Relaxed surfaces of TmNiSi2 (Cmcm)

Miller indices refer to the conventional cell with roughly a = 3.9 Å, b = 16.4 Å, c = 3.9 Å. A slab's termination, or an adsorbate's site, needn't be the most stable one. Unless it was free, the lattice is the bulk crystal's, which may come from another functional.

A (131) slab (8 Ni, 16 Si and 8 Tm atoms), relaxed in RPBE:
32
Lattice="5.593 0 0 1.4152 9.3298 0 0 0 24.1764" pbc="T T F"
Ni 4.859 4.382 7.902
Si 6.37 8.255 8.009
Si 0.836 2.741 8.305
Si 3.292 2.751 8.303
Tm 2.032 5.542 8.313
Si 4.831 6.555 8.514
Tm 3.482 9.319 8.579
Ni 4.857 1.058 8.854
Ni 2.072 3.271 10.283
Si 3.496 7.109 10.518
Tm 4.873 4.3 10.648
Si 3.531 1.55 10.752
Si 0.607 1.555 10.764
Tm 6.275 8.109 11.014
Si 2.109 5.294 11.204
Ni 3.494 9.195 11.503
Ni 4.861 1.921 12.673
Si 6.247 5.822 12.972
Tm 2.08 3.006 13.162
Si 0.74 0.231 13.413
Si 3.41 0.236 13.424
Tm 3.483 6.816 13.528
Si 4.86 4.006 13.659
Ni 6.284 7.845 13.893
Ni 2.083 0.728 15.323
Tm 4.874 1.797 15.598
Si 3.524 4.56 15.662
Tm 6.323 5.574 15.864
Si 1.926 8.375 15.872
Si 5.063 8.365 15.874
Si 1.986 2.861 16.168
Ni 3.496 6.734 16.274

A (131) slab with H added as an adsorbate (1 H, 16 Ni, 32 Si and 16 Tm atoms), relaxed in RPBE with the first 32 atoms held:
65
Lattice="-4.1778 9.3298 0 -11.186 0 0 0 0 24.1764" pbc="T T F"
Ni -11.92 4.382 6.652
Ni -6.327 4.382 6.652
Si -10.409 8.255 6.759
Si -4.816 8.255 6.759
Si -10.35 2.741 7.055
Si -4.757 2.741 7.055
Si -7.894 2.751 7.053
Si -2.301 2.751 7.053
Tm -9.154 5.542 7.063
Tm -3.561 5.542 7.063
Si -11.948 6.555 7.264
Si -6.355 6.555 7.264
Tm -13.297 9.319 7.329
Tm -7.704 9.319 7.329
Ni -6.329 1.058 7.604
Ni -0.736 1.058 7.604
Ni -9.114 3.271 9.033
Ni -3.521 3.271 9.033
Si -13.283 7.109 9.268
Si -7.69 7.109 9.268
Tm -11.906 4.3 9.398
Tm -6.313 4.3 9.398
Si -7.655 1.55 9.502
Si -2.062 1.55 9.502
Si -10.579 1.555 9.514
Si -4.986 1.555 9.514
Tm -10.504 8.109 9.764
Tm -4.911 8.109 9.764
Si -9.077 5.294 9.954
Si -3.484 5.294 9.954
Ni -13.285 9.195 10.253
Ni -7.692 9.195 10.253
Ni -11.92 1.925 11.423
Ni -6.337 1.917 11.413
Si -10.53 5.811 11.736
Si -4.942 5.827 11.725
Tm -9.111 2.995 11.907
Tm -3.515 3.021 11.912
Si -4.851 0.245 12.141
Si -10.463 0.22 12.162
Si -7.767 0.222 12.19
Si -2.196 0.242 12.169
Tm -7.704 6.802 12.247
Tm -13.295 6.826 12.284
Si -11.926 4.01 12.42
Si -6.329 4.006 12.392
Ni -10.465 7.832 12.66
Ni -4.937 7.846 12.662
Ni -3.505 0.805 14.046
Ni -9.118 0.7 14.078
Tm -6.31 1.815 14.349
Tm -11.925 1.802 14.352
Si -7.654 4.551 14.379
Si -2.068 4.596 14.423
Si -9.196 8.445 14.549
Tm -4.897 5.598 14.625
Si -6.243 8.33 14.615
Si -14.92 8.378 14.639
Si -11.688 8.379 14.626
Tm -10.43 5.57 14.682
Si -9.196 2.839 14.899
Si -3.618 2.912 14.922
Ni -13.299 6.784 15.024
Ni -7.833 6.696 15.159
H -8.994 6.373 16.181

A (131) slab with H added as an adsorbate (1 H, 16 Ni, 32 Si and 16 Tm atoms), relaxed in RPBE with the first 32 atoms held:
65
Lattice="-4.1778 9.3298 0 -11.186 0 0 0 0 24.1764" pbc="T T F"
Ni -11.92 4.382 6.652
Ni -6.327 4.382 6.652
Si -10.409 8.255 6.759
Si -4.816 8.255 6.759
Si -10.35 2.741 7.055
Si -4.757 2.741 7.055
Si -7.894 2.751 7.053
Si -2.301 2.751 7.053
Tm -9.154 5.542 7.063
Tm -3.561 5.542 7.063
Si -11.948 6.555 7.264
Si -6.355 6.555 7.264
Tm -13.297 9.319 7.329
Tm -7.704 9.319 7.329
Ni -6.329 1.058 7.604
Ni -0.736 1.058 7.604
Ni -9.114 3.271 9.033
Ni -3.521 3.271 9.033
Si -13.283 7.109 9.268
Si -7.69 7.109 9.268
Tm -11.906 4.3 9.398
Tm -6.313 4.3 9.398
Si -7.655 1.55 9.502
Si -2.062 1.55 9.502
Si -10.579 1.555 9.514
Si -4.986 1.555 9.514
Tm -10.504 8.109 9.764
Tm -4.911 8.109 9.764
Si -9.077 5.294 9.954
Si -3.484 5.294 9.954
Ni -13.285 9.195 10.253
Ni -7.692 9.195 10.253
Ni -11.917 1.92 11.422
Ni -6.325 1.916 11.425
Si -10.53 5.825 11.72
Si -4.938 5.826 11.727
Tm -9.126 3.025 11.921
Tm -3.51 3.01 11.912
Si -10.438 0.229 12.155
Si -7.789 0.245 12.184
Si -4.849 0.229 12.159
Si -2.185 0.233 12.165
Tm -13.294 6.809 12.274
Tm -7.703 6.825 12.267
Si -11.915 4.005 12.415
Si -6.336 4 12.413
Ni -10.501 7.852 12.639
Ni -4.898 7.851 12.65
Ni -9.115 0.724 14.091
Ni -3.506 0.715 14.074
Tm -11.929 1.776 14.311
Tm -6.28 1.788 14.361
Si -7.606 4.61 14.406
Si -2.053 4.555 14.425
Tm -10.445 5.585 14.596
Tm -4.835 5.584 14.617
Si -14.853 8.372 14.64
Si -11.713 8.369 14.62
Si -9.265 8.373 14.619
Si -6.107 8.363 14.641
Si -9.102 2.83 14.865
Si -3.597 2.853 14.916
Ni -13.269 6.732 15.026
Ni -7.686 6.758 15.038
H -10.008 3.591 15.915

A (131) slab with H added as an adsorbate (1 H, 16 Ni, 32 Si and 16 Tm atoms), relaxed in RPBE with the first 32 atoms held:
65
Lattice="-4.1778 9.3298 0 -11.186 0 0 0 0 24.1764" pbc="T T F"
Ni -11.92 4.382 6.652
Ni -6.327 4.382 6.652
Si -10.409 8.255 6.759
Si -4.816 8.255 6.759
Si -10.35 2.741 7.055
Si -4.757 2.741 7.055
Si -7.894 2.751 7.053
Si -2.301 2.751 7.053
Tm -9.154 5.542 7.063
Tm -3.561 5.542 7.063
Si -11.948 6.555 7.264
Si -6.355 6.555 7.264
Tm -13.297 9.319 7.329
Tm -7.704 9.319 7.329
Ni -6.329 1.058 7.604
Ni -0.736 1.058 7.604
Ni -9.114 3.271 9.033
Ni -3.521 3.271 9.033
Si -13.283 7.109 9.268
Si -7.69 7.109 9.268
Tm -11.906 4.3 9.398
Tm -6.313 4.3 9.398
Si -7.655 1.55 9.502
Si -2.062 1.55 9.502
Si -10.579 1.555 9.514
Si -4.986 1.555 9.514
Tm -10.504 8.109 9.764
Tm -4.911 8.109 9.764
Si -9.077 5.294 9.954
Si -3.484 5.294 9.954
Ni -13.285 9.195 10.253
Ni -7.692 9.195 10.253
Ni -11.92 1.923 11.423
Ni -6.33 1.921 11.423
Si -10.521 5.809 11.73
Si -4.923 5.829 11.725
Tm -9.116 3.008 11.914
Tm -3.531 3.008 11.919
Si -10.442 0.232 12.158
Si -7.775 0.24 12.182
Si -4.866 0.229 12.166
Si -2.184 0.234 12.174
Tm -13.296 6.806 12.277
Tm -7.7 6.81 12.291
Si -11.945 4.018 12.381
Si -6.342 4.03 12.39
Ni -10.511 7.835 12.631
Ni -4.895 7.851 12.64
Ni -9.105 0.747 14.068
Ni -3.515 0.703 14.077
Tm -11.891 1.809 14.334
Tm -6.304 1.86 14.377
Si -2.069 4.566 14.401
Si -7.655 4.578 14.506
Tm -4.87 5.528 14.609
Tm -10.461 5.572 14.62
Si -14.839 8.373 14.613
Si -11.734 8.38 14.613
Si -9.304 8.393 14.609
Si -6.095 8.36 14.62
Si -3.552 2.832 14.916
Si -9.229 2.888 14.924
Ni -13.279 6.731 15.038
Ni -7.708 6.781 15.002
H -6.315 3.96 15.357

A (131) slab with S added as an adsorbate (16 Ni, 1 S, 32 Si and 16 Tm atoms), relaxed in RPBE with the first 32 atoms held:
65
Lattice="-4.1778 9.3298 0 -11.186 0 0 0 0 24.1764" pbc="T T F"
Ni -11.92 4.382 6.652
Ni -6.327 4.382 6.652
Si -10.409 8.255 6.759
Si -4.816 8.255 6.759
Si -10.35 2.741 7.055
Si -4.757 2.741 7.055
Si -7.894 2.751 7.053
Si -2.301 2.751 7.053
Tm -9.154 5.542 7.063
Tm -3.561 5.542 7.063
Si -11.948 6.555 7.264
Si -6.355 6.555 7.264
Tm -13.297 9.319 7.329
Tm -7.704 9.319 7.329
Ni -6.329 1.058 7.604
Ni -0.736 1.058 7.604
Ni -9.114 3.271 9.033
Ni -3.521 3.271 9.033
Si -13.283 7.109 9.268
Si -7.69 7.109 9.268
Tm -11.906 4.3 9.398
Tm -6.313 4.3 9.398
Si -7.655 1.55 9.502
Si -2.062 1.55 9.502
Si -10.579 1.555 9.514
Si -4.986 1.555 9.514
Tm -10.504 8.109 9.764
Tm -4.911 8.109 9.764
Si -9.077 5.294 9.954
Si -3.484 5.294 9.954
Ni -13.285 9.195 10.253
Ni -7.692 9.195 10.253
Ni -11.904 1.911 11.42
Ni -6.328 1.924 11.425
Si -10.531 5.822 11.72
Si -4.928 5.826 11.729
Tm -9.099 3.013 11.911
Tm -3.529 3.003 11.921
Si -10.42 0.235 12.17
Si -7.765 0.249 12.192
Si -4.871 0.232 12.159
Si -2.171 0.233 12.156
Tm -13.292 6.814 12.263
Tm -7.703 6.836 12.265
Si -11.939 3.996 12.402
Si -6.305 4 12.43
Ni -10.508 7.837 12.632
Ni -4.876 7.85 12.637
Ni -3.496 0.674 14.051
Ni -9.082 0.771 14.086
Tm -11.845 1.779 14.348
Si -7.725 4.622 14.323
Si -13.21 4.584 14.392
Tm -6.288 1.863 14.458
Tm -10.457 5.601 14.615
Si -14.818 8.389 14.613
Si -11.721 8.39 14.618
Si -9.294 8.387 14.61
Si -6.084 8.362 14.603
Tm -4.87 5.549 14.676
Si -3.439 2.74 14.92
Si -9.186 2.906 14.92
Ni -13.271 6.742 15.019
Ni -7.689 6.78 15.003
S -4.937 3.423 16.351

A (131) slab with S added as an adsorbate (16 Ni, 1 S, 32 Si and 16 Tm atoms), relaxed in RPBE with the first 32 atoms held:
65
Lattice="-4.1778 9.3298 0 -11.186 0 0 0 0 24.1764" pbc="T T F"
Ni -11.92 4.382 6.652
Ni -6.327 4.382 6.652
Si -10.409 8.255 6.759
Si -4.816 8.255 6.759
Si -10.35 2.741 7.055
Si -4.757 2.741 7.055
Si -7.894 2.751 7.053
Si -2.301 2.751 7.053
Tm -9.154 5.542 7.063
Tm -3.561 5.542 7.063
Si -11.948 6.555 7.264
Si -6.355 6.555 7.264
Tm -13.297 9.319 7.329
Tm -7.704 9.319 7.329
Ni -6.329 1.058 7.604
Ni -0.736 1.058 7.604
Ni -9.114 3.271 9.033
Ni -3.521 3.271 9.033
Si -13.283 7.109 9.268
Si -7.69 7.109 9.268
Tm -11.906 4.3 9.398
Tm -6.313 4.3 9.398
Si -7.655 1.55 9.502
Si -2.062 1.55 9.502
Si -10.579 1.555 9.514
Si -4.986 1.555 9.514
Tm -10.504 8.109 9.764
Tm -4.911 8.109 9.764
Si -9.077 5.294 9.954
Si -3.484 5.294 9.954
Ni -13.285 9.195 10.253
Ni -7.692 9.195 10.253
Ni -11.929 1.924 11.419
Ni -6.341 1.92 11.4
Si -4.951 5.82 11.714
Si -10.524 5.834 11.754
Tm -9.111 2.998 11.901
Tm -3.512 3.001 11.907
Si -10.465 0.224 12.142
Si -4.866 0.244 12.117
Si -7.762 0.21 12.18
Si -2.194 0.236 12.175
Tm -13.298 6.815 12.269
Tm -7.705 6.824 12.282
Si -11.916 4.007 12.412
Si -6.329 3.991 12.386
Ni -4.908 7.841 12.636
Ni -10.428 7.832 12.767
Ni -9.159 0.76 14.035
Ni -3.55 0.71 14.063
Tm -6.339 1.797 14.34
Si -7.68 4.554 14.324
Tm -11.933 1.791 14.35
Si -2.093 4.552 14.389
Tm -4.89 5.574 14.611
Si -6.182 8.341 14.589
Si -14.887 8.386 14.617
Si -11.815 8.407 14.58
Tm -10.47 5.583 14.729
Si -9.306 8.478 14.776
Si -3.624 2.849 14.901
Si -9.201 2.863 14.905
Ni -13.334 6.729 15.002
Ni -7.625 6.655 15.167
S -9.322 7.138 16.557

A (131) slab (10 Ni, 20 Si and 10 Tm atoms), relaxed in r2SCAN:
40
Lattice="5.5193 0 0 1.3881 9.1945 0 0 0 26.523" pbc="T T F"
Ni 4.786 4.313 7.925
Si 6.275 8.147 8.008
Si 0.815 2.703 8.321
Si 3.251 2.71 8.32
Tm 2 5.454 8.295
Si 4.762 6.456 8.487
Tm 3.425 9.17 8.525
Ni 4.785 1.038 8.855
Ni 2.041 3.256 10.252
Si 3.45 7.001 10.469
Tm 4.804 4.255 10.605
Si 0.624 1.531 10.698
Si 3.461 1.535 10.706
Tm 6.183 7.997 10.996
Si 2.069 5.237 11.193
Ni 3.443 9.043 11.406
Ni 4.82 1.906 12.536
Si 6.183 5.782 12.981
Tm 2.056 2.948 13.086
Si 0.722 0.239 13.257
Si 3.387 0.258 13.266
Tm 3.441 6.744 13.437
Si 4.834 3.91 13.542
Ni 6.196 7.786 13.987
Ni 2.054 0.649 15.117
Si 3.429 4.456 15.33
Tm 4.833 1.695 15.527
Si 2.036 8.157 15.817
Si 4.873 8.161 15.826
Tm 6.212 5.437 15.918
Si 2.047 2.691 16.054
Ni 3.456 6.436 16.271
Ni 6.232 8.654 17.668
Tm 2.072 0.522 17.998
Si 0.736 3.237 18.036
Tm 3.498 4.238 18.228
Si 2.246 6.982 18.203
Si 4.682 6.989 18.202
Si 4.742 1.545 18.515
Ni 6.23 5.38 18.598

A (001) slab (6 Ni, 12 Si and 6 Tm atoms), relaxed in r2SCAN:
24
Lattice="3.8988 0 0 1.9494 8.21 0 0 0 25.0666" pbc="T T F"
Si 1.949 0.557 7.588
Si 3.899 4.131 7.593
Ni 1.949 2.893 7.655
Tm 1.949 6.408 7.723
Tm 3.899 1.73 9.518
Si 1.949 4.094 9.564
Ni 3.899 5.333 9.62
Si 3.899 7.574 9.593
Ni 1.949 2.882 11.517
Si 1.949 0.655 11.561
Si 3.899 4.117 11.569
Tm 1.949 6.435 11.561
Tm 3.899 1.775 13.506
Si 1.949 4.093 13.497
Ni 3.899 5.328 13.55
Si 3.899 7.555 13.505
Ni 1.949 2.877 15.447
Si 1.949 0.636 15.474
Si 3.899 4.116 15.503
Tm 1.949 6.48 15.549
Tm 3.899 1.802 17.344
Ni 3.899 5.317 17.412
Si 1.949 4.079 17.474
Si 3.899 7.653 17.479

A (110) slab (6 Ni, 12 Si and 6 Tm atoms), relaxed in r2SCAN:
24
Lattice="3.9066 0 0 0 8.4383 0 0 0 25.8767" pbc="T T F"
Tm 0.977 6.565 7.877
Si 2.93 4.448 8.091
Ni 0.977 3.365 8.459
Si 0.977 1.11 8.684
Si 2.93 8.301 9.273
Ni 2.93 6.117 9.826
Si 0.977 4.89 10.127
Tm 2.93 2.607 10.558
Tm 0.977 7.656 11.459
Si 2.93 5.353 11.999
Ni 0.977 4.144 12.265
Si 0.977 1.983 12.762
Si 2.93 0.719 13.114
Ni 2.93 6.996 13.612
Si 0.977 5.788 13.878
Tm 2.93 3.485 14.417
Tm 0.977 0.095 15.319
Si 2.93 6.25 15.749
Ni 0.977 5.023 16.05
Si 0.977 2.839 16.604
Si 2.93 1.592 17.193
Ni 2.93 7.775 17.418
Si 0.977 6.693 17.786
Tm 2.93 4.576 18

A (111) slab (16 Ni, 32 Si and 16 Tm atoms), relaxed in r2SCAN:
64
Lattice="8.4383 0 0 1.8014 10.8906 0 0 0 26.1886" pbc="T T F"
Si 3.941 1.32 7.866
Si 5.357 9.788 7.873
Si 1.076 6.095 8.388
Si 8.459 0.645 8.469
Tm 1.764 3.22 8.712
Tm 2.681 8.675 8.702
Ni 2.135 0.373 8.884
Ni 3.208 5.804 8.902
Ni 5.12 2.676 9.218
Ni 6.088 8.152 9.225
Si 7.317 2.392 9.428
Tm 7.676 10.676 9.444
Tm 6.747 5.258 9.452
Si 8.272 7.732 9.463
Si 4.009 4.277 10.341
Si 4.478 6.984 10.338
Si 3.513 1.502 10.383
Si 4.881 9.746 10.379
Si 8.597 3.474 11.15
Si 9.502 8.907 11.16
Tm 0.756 0.599 11.366
Tm 1.719 6.037 11.355
Ni 2.337 3.126 11.523
Ni 3.243 8.564 11.516
Ni 4.278 0.012 11.945
Ni 5.177 5.456 11.947
Tm 5.827 2.554 12.103
Tm 6.753 7.995 12.094
Si 7.35 5.094 12.285
Si 8.247 10.526 12.313
Si 3.093 1.617 13.104
Si 3.544 4.309 13.085
Si 4.012 7.067 13.088
Si 4.426 9.75 13.101
Si 7.725 0.832 13.904
Si 8.63 6.29 13.875
Tm 0.809 3.372 14.086
Tm 1.686 8.822 14.095
Ni 1.46 0.47 14.241
Ni 2.359 5.914 14.244
Ni 4.299 2.8 14.665
Ni 5.195 8.252 14.673
Tm 5.88 5.326 14.822
Tm 6.719 10.779 14.833
Si 6.478 2.452 15.039
Si 7.374 7.909 15.028
Si 2.628 1.648 15.848
Si 3.124 4.424 15.805
Si 3.557 7.07 15.809
Si 3.961 9.833 15.851
Tm 8.329 0.668 16.737
Tm 9.201 6.141 16.745
Si 8.605 9.084 16.726
Si 7.758 3.534 16.761
Ni 1.517 3.25 16.971
Ni 2.35 8.664 16.964
Ni 3.429 0.121 17.286
Ni 4.501 5.553 17.305
Tm 4.873 2.706 17.476
Tm 5.757 8.141 17.487
Si 6.616 5.281 17.719
Si 7.362 10.721 17.8
Si 2.696 4.606 18.322
Si 3.081 7.028 18.315
